Relaxed structures: Fm-3m Al(111) on Pna21 ZnGeN2(100)

15 cells of Al(111) on 3 of ZnGeN2(100), with [01-1] along [01-1]; the film is strained by −0.5% and −2.4% in the plane and +1.4% along its normal. The learned potential PET-MAD placed the film on the substrate, for up to three pairs of terminations. DFT then relaxed up to 6 Å on each side of the interface, with the rest of the substrate held and the rest of the film rigid, and the same atoms of each slab alone.

The interface (Al90Ge42N84Zn42), relaxed in r2SCAN+rVV10:
258
Lattice="5.1819 6.4198 0 -10.3639 6.4198 0 0 0 44.8" pbc="T T F"
N -4.626 5.563 6.635
N 0.556 5.563 6.635
N -4.626 11.983 6.635
N 0.737 2.501 6.89
Zn -7.953 5.635 6.925
Zn -2.772 5.635 6.925
Zn 2.41 5.635 6.925
N -4.445 8.921 6.89
N 0.737 8.921 6.89
Ge -2.713 2.46 7.128
Ge -7.895 8.879 7.128
Ge -2.713 8.879 7.128
Zn 0.003 0.76 7.529
N -1.83 3.975 7.478
Ge -5.137 4.108 7.513
Ge 0.045 4.108 7.513
Zn -5.179 7.179 7.529
Zn 0.003 7.179 7.529
N -7.012 10.395 7.478
N -1.83 10.395 7.478
Ge -5.137 10.528 7.513
N -7.189 7.323 7.726
N -2.008 7.323 7.726
N 3.174 7.323 7.726
N -4.637 4.095 9.369
N 0.545 4.095 9.369
N -4.637 10.515 9.369
Zn -2.612 4.026 9.511
Zn 2.57 4.026 9.511
Ge -7.783 7.208 9.544
Ge -2.601 7.208 9.544
Ge 2.581 7.208 9.544
Zn -2.612 10.446 9.511
N -9.63 7.131 9.561
N -4.448 7.131 9.561
N 0.734 7.131 9.561
Zn 0.009 2.415 10.35
Ge -5.159 5.604 10.316
Ge 0.023 5.604 10.316
N -7.029 5.7 10.272
N -1.847 5.7 10.272
N 3.335 5.7 10.272
Zn -5.173 8.835 10.35
Zn 0.009 8.835 10.35
Ge -5.159 12.024 10.316
N -2.027 2.316 10.434
N -7.209 8.735 10.434
N -2.027 8.735 10.434
N -4.621 5.519 12.099
N 0.561 5.519 12.099
N -4.621 11.939 12.099
Ge -2.591 2.406 12.211
Zn -7.769 5.623 12.177
Zn -2.587 5.623 12.177
Zn 2.595 5.623 12.177
Ge -7.773 8.826 12.211
Ge -2.591 8.826 12.211
N 0.731 2.501 12.27
N -4.451 8.921 12.27
N 0.731 8.921 12.27
N -1.86 3.919 12.99
Ge -5.182 4.014 13.048
Ge 0 4.014 13.048
N -7.042 10.339 12.99
N -1.86 10.339 12.99
Ge -5.182 10.434 13.048
Zn 0.004 0.797 13.082
Zn -5.178 7.217 13.082
Zn 0.004 7.217 13.082
N -7.212 7.321 13.16
N -2.03 7.321 13.16
N 3.152 7.321 13.16
N -4.621 4.111 14.819
N 0.561 4.111 14.819
N -4.621 10.53 14.819
Zn -2.587 4.007 14.896
Zn 2.595 4.007 14.896
Ge -7.773 7.224 14.931
Ge -2.591 7.224 14.931
Ge 2.591 7.224 14.931
Zn -2.587 10.427 14.896
N -9.633 7.129 14.989
N -4.451 7.129 14.989
N 0.73 7.129 14.989
N -7.042 5.711 15.709
N -1.86 5.711 15.709
N 3.321 5.711 15.709
Zn 0.004 2.413 15.802
Ge -5.182 5.616 15.768
Ge 0 5.616 15.768
Zn -5.178 8.833 15.802
Zn 0.004 8.833 15.802
Ge -5.182 12.036 15.768
N -2.03 2.309 15.88
N -7.212 8.729 15.88
N -2.03 8.729 15.88
N -4.621 5.519 17.539
N 0.561 5.519 17.539
N -4.621 11.939 17.539
Zn -7.769 5.623 17.616
Zn -2.587 5.623 17.616
Zn 2.595 5.623 17.616
Ge -2.591 2.406 17.651
N 0.731 2.501 17.709
Ge -7.773 8.826 17.651
Ge -2.591 8.826 17.651
N -4.451 8.921 17.709
N 0.731 8.921 17.709
N -1.86 3.919 18.429
N -7.042 10.339 18.429
N -1.86 10.339 18.429
Zn 0.004 0.797 18.522
Ge -5.182 4.014 18.487
Ge 0 4.014 18.487
Zn -5.178 7.217 18.522
Zn 0.004 7.217 18.522
Ge -5.182 10.434 18.487
N -7.212 7.321 18.599
N -2.03 7.321 18.599
N 3.152 7.321 18.599
Zn -2.581 4.005 20.332
Zn 2.59 4.002 20.335
N -4.613 4.106 20.252
N 0.558 4.106 20.261
Zn -2.598 10.424 20.311
N -4.626 10.526 20.257
N -9.64 7.135 20.433
N -4.452 7.138 20.412
N 0.736 7.145 20.422
Ge -7.78 7.235 20.374
Ge -2.593 7.237 20.358
Ge 2.597 7.24 20.379
N -7.038 5.699 21.105
N -1.852 5.719 21.113
N 3.323 5.708 21.134
Ge -5.182 5.617 21.169
Ge 0.005 5.624 21.185
Zn -5.209 8.834 21.229
Ge -5.186 12.032 21.199
N -2.034 2.328 21.346
Zn 0.002 2.42 21.276
N -7.237 8.738 21.347
N -2.022 8.745 21.298
Zn 0.01 8.844 21.253
N -4.611 5.536 22.928
Zn -7.766 5.54 22.977
N 0.56 5.544 22.951
Zn -2.591 5.641 22.982
Zn 2.594 5.585 23.022
N -4.615 11.931 22.969
Ge -2.6 2.39 23.133
Ge -7.784 8.758 23.145
Ge -2.594 8.793 23.063
N -4.457 8.89 23.106
N 0.713 2.48 23.204
N 0.72 8.925 23.178
N -1.859 3.96 23.885
Zn -5.223 7.208 23.91
Zn -0.085 7.221 23.923
N -7.013 10.299 23.92
N -1.827 10.28 23.905
Zn -0.072 0.772 23.956
Ge -5.099 4.07 23.995
Ge 0.076 4.061 24.017
N -7.228 7.202 23.96
N -2.112 7.303 24.013
N 3.088 7.274 24.01
Ge -5.079 10.415 23.99
Al -2.183 4.556 25.696
Al -7.634 6.544 25.664
Al 3.22 4.189 25.823
Al 2.549 6.896 25.766
Al -2.809 7.291 25.783
Al -1.866 10.27 25.869
Al 0.616 4.685 26.436
Al -4.768 5.4 26.381
Al -4.392 10.352 26.464
Al 0.028 0.048 26.625
Al -0.293 7.188 26.673
Al -5.683 8.053 26.715
Al 1.712 2.211 26.847
Al -3.834 2.796 26.777
Al -1.084 2.45 26.892
Al -6.346 4.89 28.77
Al -2.875 9.212 28.777
Al -3.557 4.496 28.919
Al 3.659 5.792 28.911
Al 0.933 6.201 28.926
Al -1.889 6.649 28.858
Al -4.571 7.042 28.949
Al -3.896 11.78 28.91
Al 0.256 1.499 29.046
Al 1.981 3.688 29.029
Al -0.827 4.103 29.008
Al -7.338 7.471 28.968
Al -0.147 8.77 29.001
Al -5.655 9.652 28.962
Al -2.54 1.91 29.071
Al -1.244 0.921 31.297
Al 0.483 3.061 31.297
Al -2.28 3.489 31.297
Al -5.044 3.917 31.297
Al 2.211 5.201 31.297
Al -0.553 5.629 31.297
Al -3.317 6.057 31.297
Al -6.08 6.485 31.297
Al -8.844 6.913 31.297
Al 1.174 7.769 31.297
Al -1.589 8.197 31.297
Al -4.353 8.625 31.297
Al -7.117 9.053 31.297
Al -2.626 10.765 31.297
Al -5.39 11.193 31.297
Al -1.014 2.49 33.624
Al -3.777 2.918 33.624
Al 0.714 4.63 33.624
Al -2.05 5.058 33.624
Al -4.814 5.486 33.624
Al -7.577 5.914 33.624
Al 2.441 6.77 33.624
Al -0.323 7.198 33.624
Al -3.086 7.626 33.624
Al -5.85 8.054 33.624
Al -8.614 8.482 33.624
Al -1.359 9.766 33.624
Al -4.123 10.194 33.624
Al -6.886 10.622 33.624
Al -5.159 12.762 33.624
Al 0.251 1.501 35.945
Al -2.513 1.929 35.945
Al 1.978 3.641 35.945
Al -0.786 4.069 35.945
Al -3.55 4.497 35.945
Al -6.313 4.925 35.945
Al 3.705 5.781 35.945
Al 0.941 6.209 35.945
Al -1.822 6.637 35.945
Al -4.586 7.065 35.945
Al -7.35 7.493 35.945
Al -0.095 8.777 35.945
Al -2.859 9.205 35.945
Al -5.622 9.633 35.945
Al -3.895 11.773 35.945
Al -1.255 0.934 38.283
Al 0.473 3.074 38.283
Al -2.291 3.502 38.283
Al -5.055 3.93 38.283
Al 2.2 5.214 38.283
Al -0.564 5.642 38.283
Al -3.327 6.07 38.283
Al -6.091 6.498 38.283
Al -8.855 6.926 38.283
Al 1.164 7.782 38.283
Al -1.6 8.21 38.283
Al -4.364 8.638 38.283
Al -7.128 9.066 38.283
Al -2.636 10.778 38.283
Al -5.4 11.206 38.283

The strained slab of Fm-3m Al(111) alone (Al90), relaxed in r2SCAN+rVV10:
90
Lattice="5.1819 6.4198 0 -10.3639 6.4198 0 0 0 25.6" pbc="T T F"
Al 1.682 2.09 6.937
Al -1.082 2.518 6.937
Al -3.846 2.946 6.937
Al 3.409 4.23 6.937
Al 0.645 4.658 6.937
Al -2.118 5.086 6.937
Al -4.882 5.514 6.937
Al -7.646 5.942 6.937
Al 5.136 6.37 6.937
Al 2.373 6.798 6.937
Al -0.391 7.226 6.937
Al -3.155 7.654 6.937
Al -5.918 8.082 6.937
Al -1.427 9.794 6.937
Al -4.191 10.222 6.937
Al 0.19 1.552 9.321
Al -2.574 1.98 9.321
Al 1.917 3.692 9.321
Al -0.846 4.12 9.321
Al -3.61 4.548 9.321
Al -6.374 4.976 9.321
Al 3.645 5.832 9.321
Al 0.881 6.26 9.321
Al -1.883 6.688 9.321
Al -4.646 7.116 9.321
Al -7.41 7.544 9.321
Al -0.155 8.828 9.321
Al -2.919 9.256 9.321
Al -5.683 9.684 9.321
Al -3.956 11.824 9.321
Al -1.303 0.974 11.637
Al 0.424 3.114 11.637
Al -2.339 3.542 11.637
Al -5.103 3.97 11.637
Al 2.152 5.254 11.637
Al -0.612 5.682 11.637
Al -3.376 6.11 11.637
Al -6.139 6.538 11.637
Al -8.903 6.966 11.637
Al 1.115 7.822 11.637
Al -1.648 8.25 11.637
Al -4.412 8.678 11.637
Al -7.176 9.106 11.637
Al -2.685 10.818 11.637
Al -5.449 11.246 11.637
Al 1.691 2.115 13.964
Al -1.073 2.543 13.964
Al -3.836 2.971 13.964
Al 3.418 4.255 13.964
Al 0.655 4.683 13.964
Al -2.109 5.111 13.964
Al -4.873 5.539 13.964
Al -7.636 5.967 13.964
Al 5.146 6.395 13.964
Al 2.382 6.823 13.964
Al -0.382 7.251 13.964
Al -3.145 7.679 13.964
Al -5.909 8.107 13.964
Al -1.418 9.819 13.964
Al -4.182 10.247 13.964
Al 0.192 1.554 16.285
Al -2.572 1.982 16.285
Al 1.919 3.694 16.285
Al -0.845 4.122 16.285
Al -3.609 4.55 16.285
Al -6.372 4.978 16.285
Al 3.646 5.834 16.285
Al 0.882 6.262 16.285
Al -1.881 6.69 16.285
Al -4.645 7.118 16.285
Al -7.409 7.546 16.285
Al -0.154 8.83 16.285
Al -2.918 9.258 16.285
Al -5.681 9.686 16.285
Al -3.954 11.826 16.285
Al -1.314 0.987 18.623
Al 0.414 3.127 18.623
Al -2.35 3.555 18.623
Al -5.114 3.983 18.623
Al 2.141 5.267 18.623
Al -0.623 5.695 18.623
Al -3.386 6.123 18.623
Al -6.15 6.551 18.623
Al -8.914 6.979 18.623
Al 1.105 7.835 18.623
Al -1.659 8.263 18.623
Al -4.423 8.691 18.623
Al -7.186 9.119 18.623
Al -2.696 10.831 18.623
Al -5.459 11.259 18.623
